Relaxed structures from a DFT study of interstitial W at the 30° Shockley partial in Si (Fd-3m)

They can include metastable forms and reference structures, such as a clean host or a free molecule. Learned potentials proposed many of the starting structures, and made any amorphous part.

The defect in the dipole's cell (Si576W, charge +1, net moment 1 μB), relaxed in r2SCAN:
577
Lattice="20.5541 -18.8822 0.9265 19.5229 18.8822 -0.7957 0 0 15.3992" pbc="T T T"
Si 11.988 9.011 -0.321
Si 27.568 9.824 -0.264
Si 25.384 6.67 -0.177
Si 25.364 9.019 -0.184
Si 14.213 9.807 -0.205
Si 16.55 3.532 -0.085
Si 23.227 3.53 -0.074
Si 16.501 5.888 -0.15
Si 23.174 5.883 -0.126
Si 18.726 6.667 -0.123
Si 18.709 9.024 -0.137
Si 20.933 9.806 -0.133
Si 14.26 12.172 -0.145
Si 20.944 12.163 -0.102
Si 23.162 12.949 -0.13
Si 16.495 12.972 -0.103
Si 16.576 15.321 -0.052
Si 23.196 15.305 -0.066
Si 21.019 2.741 -0.048
Si 18.815 16.113 -0.019
Si 12.38 -0.412 0.141
Si 18.913 -0.397 0.081
Si 14.551 0.388 0.068
Si 21.118 0.387 0.059
Si 25.757 -2.744 0.245
Si 12.422 -2.78 0.266
Si 28.035 -6.677 0.432
Si 10.289 -6.036 0.436
Si 10.284 -3.728 0.437
Si 30.316 -3.378 0.357
Si 30.249 -5.842 0.487
Si 8.049 -6.727 0.556
W 32.554 -5.091 0.674
Si 5.879 -2.774 0.671
Si 32.562 -2.606 0.715
Si 5.953 -0.393 0.85
Si 3.789 0.409 0.941
Si 39.557 -0.403 1.067
Si 37.365 0.399 1.122
Si 4.065 2.763 1.164
Si 6.333 3.527 1.245
Si 32.845 -0.331 1.337
Si 6.375 5.891 1.322
Si 33.118 3.606 1.438
Si 33.135 5.947 1.482
Si 8.625 6.638 1.524
Si 28.702 6.716 1.609
Si 28.689 9.055 1.632
Si 10.884 9.806 1.579
Si 9.186 -0.626 1.717
Si 10.95 2.692 1.682
Si 30.909 2.876 1.652
Si 13.137 5.876 1.684
Si 26.507 5.895 1.736
Si 15.356 9.034 1.732
Si 24.351 2.745 1.85
Si 13.174 3.513 1.763
Si 26.55 3.542 1.784
Si 19.844 5.881 1.811
Si 15.365 6.669 1.757
Si 22.061 6.664 1.8
Si 22.04 9.016 1.788
Si 17.589 9.811 1.782
Si 24.255 9.799 1.75
Si 24.256 12.147 1.776
Si 17.611 12.169 1.814
Si 19.841 12.955 1.83
Si 28.832 -0.384 1.931
Si 24.478 0.391 1.935
Si 17.68 2.744 1.863
Si 19.897 3.526 1.867
Si 19.892 15.311 1.9
Si 22.117 16.108 1.884
Si 15.596 -0.4 2.042
Si 22.272 -0.399 1.975
Si 11.246 0.366 2.038
Si 17.801 0.392 2.003
Si 17.968 -16.113 2.099
Si 20.193 -15.318 2.08
Si 20.177 -3.534 2.112
Si 15.725 -2.754 2.128
Si 22.394 -2.752 2.115
Si 20.24 -12.961 2.152
Si 15.823 -12.157 2.206
Si 22.47 -12.179 2.17
Si 15.822 -9.808 2.231
Si 22.484 -9.819 2.199
Si 18.038 -9.026 2.194
Si 24.717 -9.042 2.248
Si 18.014 -6.673 2.181
Si 24.694 -6.681 2.227
Si 13.57 -5.906 2.244
Si 20.231 -5.889 2.171
Si 13.527 -3.553 2.193
Si 26.905 -3.523 2.209
Si 11.388 -9.065 2.35
Si 26.92 -5.882 2.331
Si 9.17 -2.885 2.328
Si 29.139 -2.716 2.27
Si 30.88 0.619 2.282
Si 29.201 -9.863 2.412
Si 11.376 -6.727 2.372
Si 31.479 -6.714 2.533
Si 6.944 -5.957 2.501
Si 6.962 -3.619 2.547
Si 33.753 -3.585 2.703
Si 7.257 0.364 2.699
Si 33.723 -5.98 2.761
Si 36.011 -2.792 2.794
Si 2.72 -0.406 2.86
Si 0.53 0.402 2.913
Si 36.294 -0.431 3.037
Si 34.15 0.409 3.169
Si 7.478 2.704 3.153
Si 34.208 2.785 3.322
Si 32.029 6.716 3.426
Si 9.748 3.429 3.539
Si 29.793 3.715 3.545
Si 9.753 5.819 3.483
Si 29.789 6.025 3.545
Si 11.993 9.017 3.542
Si 11.99 6.638 3.585
Si 27.583 9.81 3.585
Si 14.318 2.735 3.73
Si 27.656 2.766 3.709
Si 16.494 5.885 3.699
Si 23.183 5.882 3.722
Si 18.721 6.666 3.727
Si 25.394 6.673 3.669
Si 18.707 9.023 3.71
Si 25.369 9.023 3.664
Si 14.232 9.799 3.653
Si 20.932 9.807 3.715
Si 20.948 12.164 3.744
Si 23.17 12.951 3.717
Si 27.697 0.396 3.832
Si 21.027 2.743 3.8
Si 16.543 3.527 3.767
Si 23.235 3.528 3.773
Si 14.303 12.167 3.756
Si 16.528 12.964 3.752
Si 16.55 15.32 3.812
Si 23.218 15.308 3.78
Si 18.792 16.11 3.835
Si 18.956 -0.395 3.919
Si 25.523 -0.397 3.909
Si 14.439 0.385 3.95
Si 21.16 0.39 3.897
Si 21.278 -16.114 3.998
Si 16.892 -15.305 4.048
Si 23.52 -15.321 4.023
Si 19.055 -2.749 4.026
Si 12.226 -0.43 4.048
Si 16.921 -12.951 4.114
Si 23.575 -12.963 4.098
Si 19.14 -12.169 4.087
Si 19.146 -9.813 4.116
Si 21.369 -9.032 4.121
Si 21.345 -6.676 4.106
Si 16.902 -5.891 4.106
Si 23.569 -5.896 4.137
Si 16.848 -3.539 4.052
Si 23.525 -3.54 4.061
Si 12.415 -2.775 4.124
Si 25.746 -2.744 4.098
Si 25.818 -12.19 4.164
Si 12.509 -9.834 4.246
Si 25.842 -9.823 4.186
Si 14.714 -9.029 4.166
Si 14.692 -6.68 4.157
Si 28.082 -9.045 4.305
Si 28.086 -6.666 4.265
Si 10.246 -5.915 4.294
Si 10.225 -3.555 4.301
Si 30.342 -3.458 4.259
Si 8.047 -6.726 4.408
Si 30.321 -5.839 4.361
Si 5.92 -2.792 4.514
Si 32.622 -2.747 4.609
Si 6.133 -0.431 4.637
Si 3.927 0.392 4.745
Si 30.933 0.612 4.729
Si 32.982 -0.413 5.028
Si 39.499 -0.406 4.957
Si 37.304 0.391 5.021
Si 4.085 2.755 5.004
Si 6.347 3.518 5.079
Si 6.385 5.886 5.163
Si 33.133 3.622 5.263
Si 33.14 5.957 5.329
Si 30.935 2.867 5.378
Si 8.63 6.642 5.367
Si 10.871 9.838 5.432
Si 10.923 2.678 5.548
Si 13.129 5.864 5.539
Si 28.697 6.721 5.507
Si 28.688 9.058 5.506
Si 13.159 3.497 5.62
Si 26.543 3.546 5.633
Si 26.501 5.898 5.592
Si 15.362 6.655 5.611
Si 22.063 6.663 5.645
Si 15.362 9.019 5.591
Si 22.038 9.016 5.636
Si 17.593 9.804 5.634
Si 24.254 9.796 5.599
Si 24.252 12.145 5.63
Si 28.982 -0.358 5.688
Si 17.684 2.747 5.709
Si 24.345 2.746 5.707
Si 19.9 3.528 5.713
Si 19.846 5.882 5.657
Si 17.627 12.162 5.673
Si 19.853 12.954 5.681
Si 19.896 15.311 5.742
Si 22.125 16.109 5.723
Si 15.632 -0.4 5.847
Si 17.827 0.394 5.824
Si 24.442 0.393 5.829
Si 20.185 -15.319 5.937
Si 22.246 -0.401 5.853
Si 17.957 -16.118 5.956
Si 20.236 -12.961 6.006
Si 22.466 -12.174 6.023
Si 22.485 -9.815 6.049
Si 18.039 -9.024 6.046
Si 18.011 -6.672 6.035
Si 20.227 -5.89 6.024
Si 13.534 -3.556 6.041
Si 20.174 -3.535 5.964
Si 15.731 -2.754 5.97
Si 22.39 -2.753 5.967
Si 11.09 0.346 5.989
Si 15.828 -12.152 6.053
Si 15.823 -9.804 6.082
Si 24.719 -9.035 6.098
Si 24.71 -6.672 6.075
Si 13.576 -5.909 6.087
Si 26.916 -3.512 6.056
Si 29.152 -2.692 6.11
Si 11.388 -9.068 6.175
Si 11.379 -6.731 6.173
Si 26.943 -5.879 6.154
Si 29.199 -9.857 6.256
Si 31.436 -6.662 6.325
Si 9.145 -2.875 6.307
Si 6.938 -5.96 6.355
Si 6.944 -3.623 6.426
Si 33.675 -5.887 6.542
Si 33.73 -3.52 6.574
Si 35.993 -2.761 6.668
Si 2.781 -0.405 6.657
Si 0.589 0.4 6.723
Si 7.092 0.393 6.652
Si 36.155 -0.399 6.933
Si 9.142 -0.622 6.962
Si 33.946 0.417 7.041
Si 7.449 2.723 7.023
Si 34.16 2.782 7.168
Si 9.745 5.828 7.334
Si 32.03 6.721 7.275
Si 9.733 3.44 7.395
Si 29.85 3.548 7.38
Si 29.832 5.908 7.387
Si 11.983 6.648 7.432
Si 11.991 9.028 7.384
Si 27.568 9.824 7.435
Si 25.383 6.67 7.522
Si 25.363 9.019 7.515
Si 14.23 9.808 7.497
Si 14.263 12.175 7.526
Si 27.844 0.423 7.625
Si 14.332 2.735 7.577
Si 27.66 2.768 7.552
Si 16.551 3.531 7.616
Si 23.226 3.531 7.625
Si 16.502 5.888 7.552
Si 23.173 5.883 7.574
Si 18.727 6.667 7.578
Si 18.71 9.023 7.564
Si 20.934 9.806 7.566
Si 20.948 12.163 7.598
Si 23.165 12.949 7.57
Si 16.503 12.958 7.587
Si 23.195 15.305 7.634
Si 25.633 -0.394 7.727
Si 21.019 2.742 7.652
Si 16.561 15.316 7.651
Si 18.804 16.109 7.68
Si 21.292 -16.114 7.841
Si 12.38 -0.412 7.841
Si 18.913 -0.397 7.78
Si 14.552 0.388 7.769
Si 21.118 0.388 7.758
Si 16.863 -15.319 7.899
Si 23.532 -15.323 7.863
Si 23.581 -12.964 7.941
Si 19.132 -12.174 7.938
Si 16.84 -3.537 7.904
Si 23.528 -3.535 7.908
Si 19.047 -2.749 7.877
Si 25.753 -2.744 7.941
Si 16.91 -12.96 7.964
Si 25.824 -12.194 8.007
Si 19.145 -9.816 7.966
Si 25.843 -9.825 8.032
Si 14.708 -9.032 8.017
Si 21.369 -9.032 7.971
Si 14.682 -6.682 8.01
Si 21.351 -6.675 7.954
Si 16.893 -5.89 7.959
Si 23.576 -5.892 7.981
Si 12.423 -2.78 7.966
Si 12.494 -9.816 8.097
Si 28.083 -6.661 8.107
Si 10.289 -6.036 8.137
Si 10.285 -3.728 8.137
Si 30.326 -3.443 8.118
Si 28.081 -9.042 8.151
Si 30.316 -5.834 8.207
Si 8.049 -6.727 8.256
Si 5.879 -2.773 8.371
Si 32.593 -2.708 8.499
Si 5.954 -0.392 8.55
Si 3.79 0.41 8.642
Si 39.554 -0.406 8.766
Si 37.364 0.4 8.818
Si 4.065 2.764 8.864
Si 6.334 3.529 8.945
Si 32.818 -0.372 8.978
Si 6.376 5.894 9.021
Si 33.116 3.611 9.133
Si 33.135 5.949 9.18
Si 8.625 6.646 9.22
Si 28.701 6.719 9.309
Si 28.689 9.056 9.332
Si 10.871 9.841 9.28
Si 9.187 -0.625 9.418
Si 10.95 2.693 9.382
Si 30.908 2.878 9.351
Si 13.135 5.88 9.383
Si 26.505 5.898 9.435
Si 15.359 9.032 9.435
Si 24.35 2.746 9.549
Si 13.174 3.516 9.463
Si 26.547 3.545 9.483
Si 19.844 5.881 9.512
Si 15.366 6.668 9.461
Si 22.061 6.664 9.5
Si 22.039 9.017 9.489
Si 17.591 9.81 9.485
Si 24.255 9.798 9.45
Si 24.256 12.147 9.478
Si 17.615 12.17 9.51
Si 19.843 12.956 9.53
Si 28.826 -0.368 9.632
Si 24.475 0.393 9.634
Si 17.68 2.744 9.563
Si 19.897 3.527 9.567
Si 19.889 15.313 9.598
Si 22.115 16.108 9.583
Si 15.597 -0.401 9.742
Si 22.271 -0.399 9.674
Si 11.247 0.367 9.738
Si 17.802 0.391 9.703
Si 17.967 -16.113 9.796
Si 20.192 -15.318 9.779
Si 20.176 -3.535 9.811
Si 15.726 -2.754 9.828
Si 22.392 -2.752 9.812
Si 20.24 -12.961 9.852
Si 15.823 -12.157 9.905
Si 22.47 -12.178 9.869
Si 15.822 -9.808 9.93
Si 22.485 -9.819 9.898
Si 18.038 -9.025 9.893
Si 24.717 -9.04 9.945
Si 18.015 -6.673 9.881
Si 24.703 -6.678 9.922
Si 13.571 -5.906 9.944
Si 20.232 -5.889 9.871
Si 13.528 -3.553 9.893
Si 26.892 -3.525 9.906
Si 26.931 -5.888 10
Si 9.171 -2.885 10.028
Si 29.112 -2.696 9.962
Si 30.889 0.618 9.957
Si 29.198 -9.853 10.103
Si 11.388 -9.065 10.051
Si 11.376 -6.727 10.073
Si 31.443 -6.659 10.167
Si 6.944 -5.957 10.202
Si 6.962 -3.619 10.246
Si 33.687 -5.893 10.352
Si 33.745 -3.532 10.404
Si 7.258 0.365 10.399
Si 36.013 -2.767 10.507
Si 2.719 -0.405 10.559
Si 0.529 0.402 10.611
Si 36.29 -0.413 10.735
Si 34.126 0.392 10.824
Si 7.478 2.706 10.853
Si 34.202 2.77 11.008
Si 32.03 6.714 11.126
Si 9.748 3.432 11.238
Si 29.793 3.719 11.242
Si 9.752 5.824 11.179
Si 29.789 6.027 11.244
Si 11.985 9.032 11.235
Si 11.987 6.648 11.281
Si 27.583 9.81 11.285
Si 14.294 12.173 11.33
Si 14.318 2.735 11.428
Si 27.653 2.774 11.409
Si 16.495 5.885 11.402
Si 23.183 5.882 11.422
Si 18.721 6.666 11.428
Si 25.394 6.674 11.37
Si 18.706 9.024 11.413
Si 25.37 9.023 11.364
Si 14.227 9.8 11.355
Si 20.931 9.808 11.416
Si 20.944 12.165 11.447
Si 16.524 12.969 11.445
Si 23.168 12.951 11.418
Si 27.691 0.408 11.529
Si 21.027 2.742 11.5
Si 16.543 3.526 11.467
Si 23.235 3.529 11.473
Si 16.551 15.326 11.509
Si 23.217 15.308 11.479
Si 18.793 16.113 11.537
Si 18.956 -0.395 11.619
Si 25.521 -0.395 11.607
Si 14.439 0.385 11.649
Si 21.16 0.389 11.597
Si 21.277 -16.113 11.697
Si 16.886 -15.311 11.744
Si 23.52 -15.32 11.722
Si 19.056 -2.749 11.726
Si 12.226 -0.43 11.747
Si 16.919 -12.955 11.812
Si 23.576 -12.961 11.797
Si 19.138 -12.171 11.786
Si 19.145 -9.814 11.815
Si 21.369 -9.033 11.819
Si 21.349 -6.676 11.806
Si 16.902 -5.892 11.806
Si 23.575 -5.896 11.833
Si 16.849 -3.539 11.753
Si 23.518 -3.541 11.76
Si 12.416 -2.775 11.823
Si 25.735 -2.743 11.792
Si 25.818 -12.187 11.862
Si 12.51 -9.836 11.946
Si 25.842 -9.82 11.884
Si 14.714 -9.03 11.866
Si 14.693 -6.68 11.857
Si 30.332 -3.437 11.934
Si 28.083 -9.038 12
Si 28.086 -6.658 11.95
Si 10.246 -5.915 11.994
Si 30.314 -5.814 12.037
Si 10.225 -3.555 12
Si 8.047 -6.726 12.108
Si 5.92 -2.792 12.213
Si 32.607 -2.717 12.301
Si 6.133 -0.431 12.336
Si 3.926 0.392 12.445
Si 30.934 0.616 12.411
Si 32.983 -0.4 12.716
Si 39.496 -0.403 12.656
Si 37.304 0.402 12.717
Si 4.084 2.756 12.703
Si 6.347 3.518 12.778
Si 6.384 5.887 12.861
Si 33.135 3.609 12.958
Si 33.142 5.948 13.028
Si 30.934 2.866 13.072
Si 8.63 6.643 13.066
Si 10.871 9.834 13.141
Si 10.922 2.679 13.246
Si 13.127 5.864 13.233
Si 28.698 6.721 13.207
Si 28.689 9.058 13.206
Si 13.159 3.497 13.316
Si 26.542 3.547 13.336
Si 26.501 5.899 13.293
Si 15.36 6.66 13.311
Si 22.063 6.663 13.346
Si 15.356 9.025 13.29
Si 22.038 9.016 13.336
Si 17.589 9.806 13.336
Si 24.254 9.796 13.299
Si 24.251 12.145 13.33
Si 28.983 -0.349 13.377
Si 17.685 2.746 13.409
Si 24.345 2.746 13.408
Si 19.9 3.528 13.413
Si 19.846 5.882 13.358
Si 17.608 12.165 13.374
Si 19.841 12.953 13.382
Si 19.899 15.311 13.44
Si 22.126 16.108 13.422
Si 15.632 -0.401 13.546
Si 17.827 0.393 13.524
Si 24.442 0.393 13.53
Si 20.185 -15.316 13.636
Si 22.246 -0.401 13.554
Si 17.956 -16.112 13.655
Si 20.236 -12.959 13.705
Si 22.466 -12.173 13.722
Si 22.485 -9.814 13.749
Si 18.038 -9.025 13.745
Si 18.012 -6.673 13.734
Si 20.228 -5.89 13.723
Si 13.534 -3.556 13.741
Si 20.174 -3.536 13.665
Si 26.904 -3.509 13.749
Si 15.731 -2.755 13.67
Si 22.389 -2.753 13.668
Si 11.09 0.347 13.687
Si 15.828 -12.155 13.751
Si 15.823 -9.806 13.781
Si 24.72 -9.035 13.796
Si 24.711 -6.673 13.776
Si 13.576 -5.909 13.786
Si 26.946 -5.874 13.843
Si 29.133 -2.687 13.768
Si 11.389 -9.069 13.875
Si 11.38 -6.732 13.873
Si 29.198 -9.855 13.951
Si 31.417 -6.668 13.982
Si 9.144 -2.875 14.006
Si 6.937 -5.96 14.055
Si 33.712 -5.909 14.14
Si 6.944 -3.623 14.125
Si 33.731 -3.438 14.247
Si 36.008 -2.755 14.374
Si 2.78 -0.405 14.356
Si 0.589 0.403 14.421
Si 7.092 0.392 14.351
Si 36.162 -0.392 14.633
Si 9.142 -0.622 14.661
Si 33.948 0.403 14.742
Si 7.448 2.722 14.722
Si 34.158 2.773 14.871
Si 9.743 5.825 15.033
Si 32.032 6.715 14.974
Si 9.732 3.437 15.094
Si 29.852 3.544 15.078
Si 29.833 5.906 15.087
Si 11.983 6.635 15.129
Si 27.85 0.418 15.324
Si 14.331 2.735 15.275
Si 27.662 2.765 15.253
Si 25.636 -0.394 15.427
Si 21.292 -16.112 15.54
Si 16.862 -15.322 15.601
Si 23.532 -15.323 15.563
Si 23.581 -12.963 15.641
Si 19.131 -12.175 15.638
Si 16.84 -3.537 15.604
Si 23.531 -3.534 15.61
Si 19.047 -2.75 15.578
Si 16.908 -12.962 15.665
Si 25.825 -12.195 15.708
Si 19.144 -9.817 15.666
Si 25.84 -9.825 15.733
Si 14.708 -9.033 15.716
Si 21.369 -9.032 15.67
Si 14.682 -6.683 15.709
Si 21.351 -6.675 15.653
Si 16.892 -5.891 15.658
Si 23.577 -5.892 15.682
Si 12.495 -9.82 15.796
Si 28.087 -9.06 15.856
